Relaxed structures: P31c Si3N4(10-10) on Pnma CsPbBr3(010)

3 cells of Si3N4(10-10) on 2 of CsPbBr3(010), with [1-210] along [001]; the film is strained by +2.5% and +0.1% in the plane and −0.8% along its normal. The learned potential PET-MAD placed the film on the substrate, for up to three pairs of terminations. DFT then relaxed up to 6 Å on each side of the interface, with the rest of the substrate held and the rest of the film rigid, and the same atoms of each slab alone.

The interface (48 Br, 16 Cs, 144 N, 16 Pb and 108 Si atoms), relaxed in r2SCAN+rVV10:
332
Lattice="7.9385 0 0 0 16.858 0 0 0 56" pbc="T T F"
Br 0.334 0.029 7.018
Br 3.622 4.257 7.022
Br 0.334 8.458 7.018
Br 3.622 12.686 7.022
Cs 7.91 3.66 7.305
Cs 4.011 7.874 7.305
Cs 7.91 12.089 7.305
Cs 4.011 16.303 7.305
Br 5.485 1.664 9.624
Br 6.424 5.88 9.627
Br 5.485 10.093 9.624
Br 6.424 14.309 9.627
Pb 3.96 4.213 9.945
Pb 0.011 8.424 9.941
Pb 3.96 12.642 9.945
Pb 0.011 16.853 9.941
Br 1.503 2.573 10.414
Br 2.468 6.785 10.414
Br 1.503 11.002 10.414
Br 2.468 15.214 10.414
Cs 3.791 0.582 12.976
Br 4.482 4.184 12.976
Cs 0.179 4.796 12.976
Br 7.426 8.398 12.976
Cs 3.791 9.011 12.976
Br 4.482 12.613 12.976
Cs 0.179 13.225 12.976
Br 7.426 16.827 12.976
Br 1.507 2.561 15.507
Br 2.463 6.776 15.507
Br 1.507 10.99 15.507
Br 2.463 15.204 15.507
Pb 0 0 15.916
Pb 3.969 4.215 15.916
Pb 0 8.429 15.916
Pb 3.969 12.643 15.916
Br 5.476 1.653 16.324
Br 6.432 5.868 16.324
Br 5.476 10.083 16.324
Br 6.432 14.297 16.324
Br 0.513 0.031 18.855
Cs 7.76 3.633 18.855
Br 3.457 4.245 18.855
Cs 4.148 7.847 18.855
Br 0.513 8.46 18.855
Cs 7.76 12.062 18.855
Br 3.457 12.674 18.855
Cs 4.148 16.276 18.855
Br 5.476 1.653 21.386
Br 6.432 5.868 21.386
Br 5.476 10.083 21.386
Br 6.432 14.297 21.386
Pb 0 0 21.794
Pb 3.969 4.215 21.794
Pb 0 8.429 21.794
Pb 3.969 12.643 21.794
Br 1.507 2.561 22.202
Br 2.463 6.776 22.202
Br 1.507 10.99 22.202
Br 2.463 15.204 22.202
Cs 3.937 9.035 24.448
Cs 0.164 4.839 24.529
Cs 0.108 13.155 24.515
Cs 3.776 0.698 24.56
Br 4.389 4.275 24.694
Br 7.603 8.486 24.73
Br 4.453 12.628 24.7
Br 7.335 16.831 24.923
Br 2.175 15.169 27.005
Br 1.725 2.349 27.21
Br 2.779 7.385 27.392
Br 2.371 11.151 27.531
Pb 0.2 0.199 27.822
Br 5.507 2.714 27.811
Br 5.856 9.119 27.799
Br 5.665 14.023 27.843
Br 7.273 6.052 27.858
Pb 2.282 5.09 29.156
Pb 1.52 9.099 29.333
Pb 1.752 13.294 29.276
Si 5.556 3.149 29.97
Si 5.505 8.876 29.953
Si 5.567 14.431 30.009
Si 7.079 6.035 30.095
N 5.961 4.778 30.4
N 5.881 16.065 30.465
N 0.706 16.811 30.539
N 5.854 10.462 30.558
N 0.725 11.283 30.602
N 3.975 3.366 30.744
N 0.704 5.808 30.664
N 6.394 7.582 30.666
N 3.842 8.981 30.701
N 3.93 14.548 30.724
N 6.415 1.943 30.787
N 6.444 13.217 30.811
N 3.517 6.195 30.918
Si 7.096 0.329 30.963
Si 7.062 11.584 30.979
N 3.33 0.573 31.125
N 3.282 11.822 31.171
Si 4.508 4.941 31.347
Si 4.352 10.526 31.406
Si 4.384 16.155 31.351
Si 1.718 0.366 31.826
Si 3.495 2.129 31.844
Si 3.473 7.613 31.801
Si 3.512 13.368 31.917
Si 1.672 11.623 31.989
Si 1.055 6.073 32.314
Si 6.438 7.664 32.446
N 1.878 2.052 32.502
Si 6.384 2.125 32.525
N 1.872 13.312 32.541
N 1.868 7.649 32.559
Si 6.405 13.361 32.562
N 7.117 0.586 32.75
N 7.138 11.816 32.764
N 4.824 4.909 33.049
N 7.332 6.279 32.965
N 4.786 7.701 32.993
N 7.292 9.074 32.984
N 4.771 16.078 33.043
N 4.752 2.137 33.056
N 7.295 3.469 33.055
N 4.761 10.463 33.072
N 4.771 13.35 33.082
N 7.288 14.714 33.061
N 1.959 16.012 33.14
N 1.886 4.791 33.221
N 1.948 10.383 33.19
Si 1.047 3.236 33.469
Si 1.038 8.896 33.472
Si 1.042 14.55 33.469
Si 6.474 4.91 33.585
Si 6.424 10.475 33.562
Si 6.416 16.135 33.577
Si 3.426 4.899 34.084
Si 3.432 10.491 34.137
Si 3.425 16.132 34.099
Si 4.436 2.103 34.724
Si 4.456 7.701 34.688
Si 4.435 13.339 34.75
N 3.533 0.665 35.117
N 3.477 3.483 35.105
N 3.537 6.287 35.108
N 3.489 9.075 35.117
N 3.526 11.903 35.121
N 3.48 14.717 35.12
N 0.809 2.95 35.188
N 0.807 8.608 35.178
N 0.812 14.224 35.177
N 6.517 4.792 35.313
N 6.522 10.418 35.288
N 6.513 16.037 35.3
N 5.961 1.984 35.596
N 5.961 7.604 35.596
N 5.961 13.223 35.596
Si 7.141 3.253 35.85
Si 7.141 8.872 35.85
Si 7.141 14.491 35.85
Si 2.178 3.254 36.227
Si 2.178 8.874 36.227
Si 2.178 14.493 36.227
Si 6.147 0.445 36.422
Si 6.147 6.064 36.422
Si 6.147 11.684 36.422
Si 3.171 0.442 36.795
Si 3.171 6.061 36.795
Si 3.171 11.68 36.795
N 1.989 4.795 37.051
N 1.989 10.415 37.051
N 1.989 16.034 37.051
N 2.533 1.976 37.349
N 2.533 7.595 37.349
N 2.533 13.214 37.349
N 4.767 0.135 37.434
N 4.767 5.755 37.434
N 4.767 11.374 37.434
N 7.525 3.483 37.533
N 7.525 9.102 37.533
N 7.525 14.721 37.533
N 7.45 0.658 37.564
N 7.45 6.278 37.564
N 7.45 11.897 37.564
Si 0.494 4.908 37.952
Si 0.494 10.528 37.952
Si 0.494 16.147 37.952
Si 7.396 2.094 38.547
Si 7.396 7.713 38.547
Si 7.396 13.333 38.547
Si 4.99 0.466 39.12
Si 2.465 2.097 39.082
Si 4.99 6.085 39.12
Si 2.465 7.716 39.082
Si 4.99 11.704 39.12
Si 2.465 13.335 39.082
N 5.827 1.997 39.34
N 5.827 7.616 39.34
N 5.827 13.235 39.34
N 3.318 0.671 39.631
N 0.816 2.089 39.647
N 3.318 6.29 39.631
N 0.816 7.708 39.647
N 3.318 11.91 39.631
N 0.816 13.328 39.647
N 3.32 3.48 39.669
N 0.816 4.913 39.654
N 3.32 9.1 39.669
N 0.816 10.532 39.654
N 3.32 14.719 39.669
N 0.816 16.152 39.654
N 5.829 4.808 39.961
N 5.829 10.427 39.961
N 5.829 16.046 39.961
Si 4.992 3.277 40.181
Si 2.465 4.907 40.218
Si 4.992 8.896 40.181
Si 2.465 10.526 40.218
Si 4.992 14.516 40.181
Si 2.465 16.145 40.218
Si 7.397 4.903 40.755
Si 7.397 10.523 40.755
Si 7.397 16.142 40.755
Si 0.494 2.099 41.349
Si 0.494 7.719 41.349
Si 0.494 13.338 41.349
N 7.451 3.469 41.739
N 7.451 9.088 41.739
N 7.451 14.707 41.739
N 7.525 0.674 41.766
N 7.525 6.294 41.766
N 7.525 11.913 41.766
N 4.768 2.946 41.867
N 4.768 8.566 41.867
N 4.768 14.185 41.867
N 2.531 4.786 41.951
N 2.531 10.405 41.951
N 2.531 16.025 41.951
N 1.992 1.984 42.249
N 1.992 7.604 42.249
N 1.992 13.223 42.249
Si 3.172 3.253 42.503
Si 3.172 8.872 42.503
Si 3.172 14.491 42.503
Si 6.148 3.254 42.881
Si 6.148 8.874 42.881
Si 6.148 14.493 42.881
Si 2.178 0.445 43.075
Si 2.178 6.064 43.075
Si 2.178 11.684 43.075
Si 7.14 0.442 43.449
Si 7.14 6.061 43.449
Si 7.14 11.68 43.449
N 5.958 4.795 43.704
N 5.958 10.415 43.704
N 5.958 16.034 43.704
N 6.502 1.976 44.002
N 6.502 7.595 44.002
N 6.502 13.214 44.002
N 0.798 0.135 44.087
N 0.798 5.755 44.087
N 0.798 11.374 44.087
N 3.487 0.659 44.164
N 3.527 3.465 44.181
N 3.487 6.278 44.164
N 3.527 9.085 44.181
N 3.487 11.898 44.164
N 3.527 14.704 44.181
Si 4.43 4.897 44.558
Si 4.43 10.516 44.558
Si 4.43 16.136 44.558
Si 3.417 2.062 45.18
Si 3.417 7.681 45.18
Si 3.417 13.3 45.18
Si 6.41 2.048 45.716
Si 6.41 7.668 45.716
Si 6.41 13.287 45.716
Si 1.042 0.435 45.824
Si 1.042 6.054 45.824
Si 1.042 11.674 45.824
N 1.952 1.931 46.119
N 1.952 7.55 46.119
N 1.952 13.169 46.119
N 7.268 0.62 46.236
N 4.767 2.039 46.242
N 4.744 4.924 46.234
N 7.268 6.239 46.236
N 4.767 7.659 46.242
N 4.744 10.544 46.234
N 7.268 11.859 46.236
N 4.767 13.278 46.242
N 4.744 16.163 46.234
N 7.104 3.356 46.55
N 7.104 8.975 46.55
N 7.104 14.595 46.55
N 1.853 4.827 46.745
Si 6.384 4.867 46.704
N 1.853 10.447 46.745
Si 6.384 10.487 46.704
N 1.853 16.066 46.745
Si 6.384 16.106 46.704
Si 1.709 3.13 47.436
Si 3.445 4.923 47.402
Si 1.709 8.749 47.436
Si 3.445 10.542 47.402
Si 1.709 14.369 47.436
Si 3.445 16.162 47.402
Si 4.356 2.151 47.913
Si 4.356 7.771 47.913
Si 4.356 13.39 47.913
N 3.317 3.403 48.159
N 3.317 9.022 48.159
N 3.317 14.642 48.159
Si 7.176 3.108 48.352
Si 7.176 8.727 48.352
Si 7.176 14.347 48.352
N 3.944 0.539 48.522
N 6.444 4.738 48.525
N 3.944 6.158 48.522
N 6.444 10.357 48.525
N 3.944 11.777 48.522
N 6.444 15.976 48.525
N 0.746 2.7 48.706
N 0.746 8.319 48.706
N 0.746 13.938 48.706
N 5.876 2.065 48.84
N 5.876 7.684 48.84
N 5.876 13.304 48.84
Si 5.571 0.421 48.98
Si 5.571 6.041 48.98
Si 5.571 11.66 48.98

The strained slab of P31c Si3N4(10-10) alone (144 N and 108 Si atoms), relaxed in r2SCAN+rVV10:
252
Lattice="7.9385 0 0 0 16.858 0 0 0 32" pbc="T T F"
Si 5.596 3.26 6.643
Si 5.596 8.879 6.642
Si 5.597 14.498 6.643
N 5.904 4.898 6.802
N 5.904 10.518 6.802
N 5.904 16.137 6.802
N 0.766 5.546 6.922
N 0.766 11.165 6.922
N 0.766 16.785 6.922
N 6.466 1.96 7.109
N 3.97 3.379 7.118
N 6.466 7.58 7.109
N 3.97 8.999 7.118
N 6.466 13.199 7.109
N 3.97 14.618 7.118
Si 7.193 0.337 7.289
Si 7.193 5.957 7.289
Si 7.193 11.576 7.289
N 3.343 0.621 7.478
N 3.342 6.24 7.479
N 3.343 11.86 7.478
Si 4.384 4.986 7.726
Si 4.384 10.605 7.726
Si 4.384 16.224 7.726
Si 1.732 0.352 8.193
Si 3.468 2.144 8.231
Si 1.731 5.972 8.193
Si 3.468 7.764 8.231
Si 1.732 11.591 8.193
Si 3.469 13.383 8.231
N 1.872 2.047 8.882
Si 6.393 2.099 8.927
N 1.872 7.666 8.882
Si 6.393 7.718 8.927
N 1.872 13.286 8.882
Si 6.394 13.337 8.927
N 7.115 0.579 9.086
N 7.115 6.198 9.086
N 7.115 11.818 9.086
N 4.756 2.141 9.413
N 7.285 3.463 9.399
N 4.784 4.872 9.403
N 4.756 7.761 9.413
N 7.284 9.083 9.399
N 4.784 10.492 9.403
N 4.756 13.38 9.413
N 7.285 14.702 9.399
N 4.784 16.111 9.403
N 1.979 4.764 9.499
N 1.979 10.383 9.499
N 1.979 16.002 9.499
Si 1.059 3.28 9.795
Si 1.058 8.899 9.795
Si 1.059 14.518 9.795
Si 6.428 4.886 9.928
Si 6.428 10.506 9.927
Si 6.428 16.125 9.927
Si 3.431 4.892 10.461
Si 3.431 10.512 10.461
Si 3.431 16.131 10.461
Si 4.438 2.108 11.088
Si 4.438 7.727 11.088
Si 4.438 13.347 11.088
N 3.538 0.675 11.468
N 0.819 3.001 11.521
N 3.5 3.491 11.485
N 3.538 6.295 11.468
N 0.819 8.621 11.521
N 3.5 9.11 11.485
N 3.538 11.914 11.468
N 0.819 14.24 11.521
N 3.5 14.729 11.485
N 6.526 4.816 11.648
N 6.526 10.435 11.648
N 6.526 16.055 11.648
N 5.969 2 11.946
N 5.969 7.619 11.946
N 5.969 13.238 11.946
Si 7.149 3.268 12.2
Si 7.149 8.887 12.2
Si 7.149 14.507 12.2
Si 2.187 3.27 12.578
Si 2.187 8.889 12.578
Si 2.187 14.508 12.578
Si 6.156 0.461 12.772
Si 6.156 6.08 12.772
Si 6.156 11.699 12.772
Si 3.179 0.457 13.146
Si 3.179 6.076 13.146
Si 3.179 11.696 13.146
N 1.998 4.811 13.401
N 1.998 10.43 13.401
N 1.998 16.05 13.401
N 2.542 1.991 13.699
N 2.542 7.61 13.699
N 2.542 13.23 13.699
N 4.776 0.151 13.784
N 4.776 5.77 13.784
N 4.776 11.389 13.784
N 7.459 0.674 13.914
N 7.534 3.498 13.883
N 7.459 6.293 13.914
N 7.534 9.117 13.883
N 7.459 11.912 13.914
N 7.534 14.737 13.883
Si 0.502 4.924 14.302
Si 0.502 10.543 14.302
Si 0.502 16.163 14.302
Si 7.405 2.11 14.898
Si 7.405 7.729 14.898
Si 7.405 13.348 14.898
Si 2.474 2.112 15.432
Si 2.474 7.732 15.432
Si 2.474 13.351 15.432
Si 4.998 0.481 15.47
Si 4.998 6.101 15.47
Si 4.998 11.72 15.47
N 5.836 2.012 15.691
N 5.836 7.632 15.691
N 5.836 13.251 15.691
N 3.326 0.687 15.981
N 0.825 2.104 15.997
N 3.328 3.496 16.019
N 0.824 4.929 16.005
N 3.326 6.306 15.981
N 0.825 7.724 15.997
N 3.328 9.115 16.019
N 0.824 10.548 16.005
N 3.326 11.925 15.981
N 0.825 13.343 15.997
N 3.328 14.734 16.019
N 0.824 16.167 16.005
N 5.837 4.823 16.311
N 5.837 10.442 16.311
N 5.837 16.062 16.311
Si 5 3.293 16.532
Si 5 8.912 16.532
Si 5 14.531 16.532
Si 2.474 4.922 16.569
Si 2.474 10.541 16.569
Si 2.474 16.161 16.569
Si 7.406 4.919 17.105
Si 7.406 10.538 17.105
Si 7.406 16.157 17.105
Si 0.503 2.115 17.699
Si 0.503 7.734 17.699
Si 0.503 13.353 17.699
N 7.533 0.69 18.116
N 7.459 3.484 18.09
N 7.533 6.309 18.116
N 7.459 9.104 18.09
N 7.533 11.928 18.116
N 7.459 14.723 18.09
N 4.777 2.962 18.217
N 4.777 8.581 18.217
N 4.777 14.2 18.217
N 2.539 4.801 18.301
N 2.539 10.421 18.301
N 2.539 16.04 18.301
N 2 2 18.599
N 2 7.619 18.599
N 2 13.238 18.599
Si 3.18 3.268 18.853
Si 3.18 8.887 18.853
Si 3.18 14.507 18.853
Si 6.156 3.27 19.231
Si 6.156 8.889 19.231
Si 6.156 14.508 19.231
Si 2.187 0.461 19.425
Si 2.187 6.08 19.425
Si 2.187 11.699 19.425
Si 7.149 0.457 19.799
Si 7.149 6.076 19.799
Si 7.149 11.696 19.799
N 5.967 4.811 20.055
N 5.967 10.43 20.055
N 5.967 16.05 20.055
N 0.807 0.151 20.437
N 6.511 1.991 20.352
N 0.807 5.77 20.437
N 6.511 7.61 20.352
N 0.807 11.389 20.437
N 6.511 13.23 20.352
N 3.496 0.674 20.514
N 3.535 3.481 20.531
N 3.496 6.294 20.514
N 3.535 9.1 20.531
N 3.496 11.913 20.514
N 3.535 14.72 20.531
Si 4.438 4.912 20.908
Si 4.438 10.532 20.908
Si 4.438 16.151 20.908
Si 3.426 2.077 21.53
Si 3.426 7.696 21.53
Si 3.426 13.316 21.53
Si 6.418 2.064 22.066
Si 6.418 7.683 22.066
Si 6.418 13.302 22.066
Si 1.051 0.451 22.174
Si 1.051 6.07 22.174
Si 1.051 11.689 22.174
N 1.961 1.946 22.469
N 1.961 7.565 22.469
N 1.961 13.185 22.469
N 7.276 0.635 22.586
N 4.776 2.055 22.592
N 4.753 4.94 22.584
N 7.276 6.255 22.586
N 4.776 7.674 22.592
N 4.753 10.559 22.584
N 7.276 11.874 22.586
N 4.776 13.293 22.592
N 4.753 16.178 22.584
N 7.113 3.371 22.9
N 7.113 8.991 22.9
N 7.113 14.61 22.9
N 1.862 4.843 23.095
Si 6.392 4.883 23.054
N 1.862 10.462 23.095
Si 6.392 10.502 23.054
N 1.862 16.081 23.095
Si 6.392 16.122 23.054
Si 1.717 3.146 23.787
Si 3.454 4.938 23.753
Si 1.717 8.765 23.787
Si 3.454 10.558 23.753
Si 1.717 14.384 23.787
Si 3.454 16.177 23.753
Si 4.365 2.167 24.263
Si 4.365 7.786 24.263
Si 4.365 13.406 24.263
N 3.325 3.418 24.509
N 3.325 9.038 24.509
N 3.325 14.657 24.509
Si 7.185 3.124 24.702
Si 7.185 8.743 24.702
Si 7.185 14.362 24.702
N 3.953 0.554 24.873
N 6.453 4.753 24.875
N 3.953 6.174 24.873
N 6.453 10.373 24.875
N 3.953 11.793 24.873
N 6.453 15.992 24.875
N 0.755 2.715 25.056
N 0.755 8.335 25.056
N 0.755 13.954 25.056
N 5.885 2.08 25.19
N 5.885 7.7 25.19
N 5.885 13.319 25.19
Si 5.579 0.437 25.33
Si 5.579 6.056 25.33
Si 5.579 11.675 25.33

The interface (48 Br, 16 Cs, 144 N, 16 Pb and 108 Si atoms), relaxed in r2SCAN+rVV10:
332
Lattice="7.9385 0 0 0 16.858 0 0 0 56" pbc="T T F"
Br 1.505 2.503 7.107
Br 2.477 6.724 7.107
Br 1.505 10.932 7.107
Br 2.477 15.153 7.107
Pb 3.928 4.142 7.33
Pb 0.044 8.354 7.33
Pb 3.928 12.571 7.33
Pb 0.044 16.783 7.33
Br 5.606 1.722 7.889
Br 6.309 5.936 7.895
Br 5.606 10.151 7.889
Br 6.309 14.365 7.895
Br 0.515 0.004 10.156
Cs 7.768 3.653 10.206
Br 3.457 4.221 10.16
Cs 4.153 7.87 10.205
Br 0.515 8.433 10.156
Cs 7.768 12.082 10.206
Br 3.457 12.65 10.16
Cs 4.153 16.299 10.205
Br 5.476 1.653 12.752
Br 6.432 5.868 12.752
Br 5.476 10.083 12.752
Br 6.432 14.297 12.752
Pb 0 0 13.161
Pb 3.969 4.215 13.161
Pb 0 8.429 13.161
Pb 3.969 12.643 13.161
Br 1.507 2.561 13.569
Br 2.463 6.776 13.569
Br 1.507 10.99 13.569
Br 2.463 15.204 13.569
Cs 3.791 0.582 16.1
Br 4.482 4.184 16.1
Cs 0.179 4.796 16.1
Br 7.426 8.398 16.1
Cs 3.791 9.011 16.1
Br 4.482 12.613 16.1
Cs 0.179 13.225 16.1
Br 7.426 16.827 16.1
Br 1.507 2.561 18.631
Br 2.463 6.776 18.631
Br 1.507 10.99 18.631
Br 2.463 15.204 18.631
Pb 0 0 19.039
Pb 3.969 4.215 19.039
Pb 0 8.429 19.039
Pb 3.969 12.643 19.039
Br 5.476 1.653 19.447
Br 6.432 5.868 19.447
Br 5.476 10.083 19.447
Br 6.432 14.297 19.447
Br 0.513 0.031 21.978
Cs 7.76 3.633 21.978
Br 3.457 4.245 21.978
Cs 4.148 7.847 21.978
Br 0.513 8.46 21.978
Cs 7.76 12.062 21.978
Br 3.457 12.674 21.978
Cs 4.148 16.276 21.978
Br 5.597 10.183 24.155
Br 6.264 14.39 24.157
Br 5.526 1.732 24.301
Br 6.345 5.972 24.255
Pb 3.946 4.263 24.837
Pb 7.919 8.407 24.838
Pb 3.96 12.558 24.849
Pb 7.87 16.808 24.832
Br 1.605 2.524 25.15
Br 2.368 15.075 25.233
Br 2.448 6.809 25.29
Br 1.499 10.968 25.287
Br 7.634 0.649 27.73
Br 5.583 3.518 27.687
Br 5.699 8.809 27.713
Br 5.627 14.177 27.727
Cs 3.665 0.465 27.823
Cs 1.593 8.892 28.944
Cs 1.539 3.544 28.999
Cs 1.477 14.341 29.056
Si 5.736 14.697 29.938
Si 5.71 3.548 29.972
Si 5.763 9.146 29.95
Si 7.354 0.677 30.165
N 6.129 16.344 30.226
N 6.117 5.165 30.392
N 0.965 5.998 30.447
N 6.125 10.785 30.356
N 0.976 11.559 30.461
N 0.972 0.368 30.556
N 6.68 2.27 30.571
N 4.133 3.69 30.689
N 6.665 7.926 30.677
N 4.165 9.3 30.651
N 6.677 13.519 30.68
N 4.167 14.914 30.652
N 3.769 0.978 30.771
Si 7.341 6.286 30.854
Si 7.355 11.878 30.861
N 3.57 6.532 31.047
N 3.574 12.151 31.041
Si 4.651 16.541 31.217
Si 4.618 5.25 31.311
Si 4.636 10.874 31.28
Si 3.716 2.328 31.726
Si 1.947 6.317 31.773
Si 3.737 8.069 31.792
Si 1.959 11.915 31.779
Si 3.739 13.69 31.795
Si 1.323 0.753 32.167
Si 6.687 2.37 32.388
N 2.109 8.008 32.413
Si 6.631 8.06 32.444
N 2.114 13.617 32.417
Si 6.638 13.683 32.444
N 2.1 2.341 32.456
N 7.352 6.525 32.639
N 7.361 12.144 32.646
N 7.571 0.965 32.843
N 5.04 2.395 32.922
N 7.539 3.781 32.889
N 7.532 9.413 32.946
N 7.54 15.033 32.948
N 5.05 16.459 32.916
N 2.203 5.093 33.046
N 5.022 5.173 32.977
N 5.001 8.076 32.971
N 5.024 10.802 32.96
N 5.007 13.7 32.968
N 2.208 10.704 33.058
N 2.139 16.349 33.123
Si 1.294 3.611 33.36
Si 1.29 9.22 33.361
Si 1.291 14.816 33.385
Si 6.674 5.189 33.466
Si 6.67 10.83 33.483
Si 6.699 16.473 33.475
Si 3.67 5.201 34.017
Si 3.676 10.827 34.017
Si 3.674 16.466 33.984
Si 4.702 2.413 34.602
Si 4.681 8.037 34.642
Si 4.684 13.666 34.641
N 3.788 0.99 35.012
N 3.731 3.786 35.013
N 3.77 6.607 35.019
N 3.734 9.42 35.032
N 3.776 12.23 35.018
N 3.722 15.045 35.003
N 1.056 3.32 35.074
N 1.059 8.925 35.075
N 1.054 14.513 35.091
N 6.775 5.125 35.192
N 6.768 10.744 35.202
N 6.753 16.351 35.205
N 6.209 2.308 35.498
N 6.209 7.927 35.498
N 6.209 13.547 35.498
Si 7.389 3.576 35.752
Si 7.389 9.196 35.752
Si 7.389 14.815 35.752
Si 2.426 3.578 36.129
Si 2.426 9.198 36.129
Si 2.426 14.817 36.129
Si 6.395 0.769 36.323
Si 6.395 6.388 36.323
Si 6.395 12.008 36.323
Si 3.419 0.765 36.697
Si 3.419 6.385 36.697
Si 3.419 12.004 36.697
N 2.237 5.119 36.953
N 2.237 10.739 36.953
N 2.237 16.358 36.953
N 5.015 0.459 37.336
N 2.781 2.3 37.251
N 5.015 6.079 37.336
N 2.781 7.919 37.251
N 5.015 11.698 37.336
N 2.781 13.538 37.251
N 7.773 3.807 37.435
N 7.773 9.426 37.435
N 7.773 15.045 37.435
N 7.698 0.982 37.466
N 7.698 6.602 37.466
N 7.698 12.221 37.466
Si 0.741 5.232 37.854
Si 0.741 10.852 37.854
Si 0.741 16.471 37.854
Si 7.644 2.418 38.449
Si 7.644 8.037 38.449
Si 7.644 13.657 38.449
Si 5.238 0.79 39.021
Si 2.713 2.421 38.983
Si 5.238 6.409 39.021
Si 2.713 8.04 38.983
Si 5.238 12.028 39.021
Si 2.713 13.659 38.983
N 6.075 2.321 39.242
N 6.075 7.94 39.242
N 6.075 13.559 39.242
N 3.565 0.995 39.532
N 1.064 2.413 39.549
N 3.565 6.614 39.532
N 1.064 8.032 39.549
N 3.565 12.234 39.532
N 1.064 13.652 39.549
N 3.567 3.804 39.571
N 1.063 5.237 39.556
N 3.567 9.423 39.571
N 1.063 10.856 39.556
N 3.567 15.043 39.571
N 1.063 16.476 39.556
N 6.076 5.131 39.863
N 6.076 10.751 39.863
N 6.076 16.37 39.863
Si 5.239 3.601 40.083
Si 2.713 5.231 40.12
Si 5.239 9.22 40.083
Si 2.713 10.85 40.12
Si 5.239 14.84 40.083
Si 2.713 16.469 40.12
Si 7.645 5.227 40.657
Si 7.645 10.847 40.657
Si 7.645 16.466 40.657
Si 0.742 2.423 41.251
Si 0.742 8.043 41.251
Si 0.742 13.662 41.251
N 7.698 3.793 41.641
N 7.698 9.412 41.641
N 7.698 15.031 41.641
N 7.772 0.998 41.667
N 7.772 6.618 41.667
N 7.772 12.237 41.667
N 5.016 3.27 41.768
N 5.016 8.889 41.768
N 5.016 14.509 41.768
N 2.778 5.11 41.853
N 2.778 10.729 41.853
N 2.778 16.349 41.853
N 2.239 2.308 42.151
N 2.239 7.927 42.151
N 2.239 13.547 42.151
Si 3.419 3.576 42.405
Si 3.419 9.196 42.405
Si 3.419 14.815 42.405
Si 6.395 3.578 42.782
Si 6.395 9.198 42.782
Si 6.395 14.817 42.782
Si 2.426 0.769 42.977
Si 2.426 6.388 42.977
Si 2.426 12.008 42.977
Si 7.388 0.765 43.35
Si 7.388 6.385 43.35
Si 7.388 12.004 43.35
N 6.206 5.119 43.606
N 6.206 10.739 43.606
N 6.206 16.358 43.606
N 6.75 2.3 43.904
N 6.75 7.919 43.904
N 6.75 13.538 43.904
N 1.046 0.459 43.989
N 1.046 6.079 43.989
N 1.046 11.698 43.989
N 3.735 0.983 44.066
N 3.775 3.789 44.083
N 3.735 6.602 44.066
N 3.775 9.409 44.083
N 3.735 12.222 44.066
N 3.775 15.028 44.083
Si 4.677 5.221 44.46
Si 4.677 10.84 44.46
Si 4.677 16.459 44.46
Si 3.665 2.385 45.082
Si 3.665 8.005 45.082
Si 3.665 13.624 45.082
Si 6.657 2.372 45.618
Si 6.657 7.992 45.618
Si 6.657 13.611 45.618
Si 1.29 0.759 45.726
Si 1.29 6.378 45.726
Si 1.29 11.998 45.726
N 2.2 2.255 46.02
N 2.2 7.874 46.02
N 2.2 13.493 46.02
N 7.515 0.944 46.138
N 5.015 2.363 46.144
N 4.992 5.248 46.136
N 7.515 6.563 46.138
N 5.015 7.983 46.144
N 4.992 10.867 46.136
N 7.515 12.183 46.138
N 5.015 13.602 46.144
N 4.992 16.487 46.136
N 7.352 3.68 46.452
N 7.352 9.299 46.452
N 7.352 14.918 46.452
N 2.101 5.151 46.646
Si 6.631 5.191 46.606
N 2.101 10.771 46.646
Si 6.631 10.811 46.606
N 2.101 16.39 46.646
Si 6.631 16.43 46.606
Si 1.956 3.454 47.338
Si 3.693 5.247 47.304
Si 1.956 9.073 47.338
Si 3.693 10.866 47.304
Si 1.956 14.693 47.338
Si 3.693 16.485 47.304
Si 4.604 2.475 47.815
Si 4.604 8.095 47.815
Si 4.604 13.714 47.815
N 3.565 3.727 48.061
N 3.565 9.346 48.061
N 3.565 14.966 48.061
Si 7.424 3.432 48.254
Si 7.424 9.052 48.254
Si 7.424 14.671 48.254
N 4.192 0.863 48.424
N 6.692 5.062 48.426
N 4.192 6.482 48.424
N 6.692 10.681 48.426
N 4.192 12.101 48.424
N 6.692 16.3 48.426
N 0.994 3.024 48.608
N 0.994 8.643 48.608
N 0.994 14.262 48.608
N 6.124 2.389 48.741
N 6.124 8.008 48.741
N 6.124 13.628 48.741
Si 5.819 0.745 48.882
Si 5.819 6.365 48.882
Si 5.819 11.984 48.882
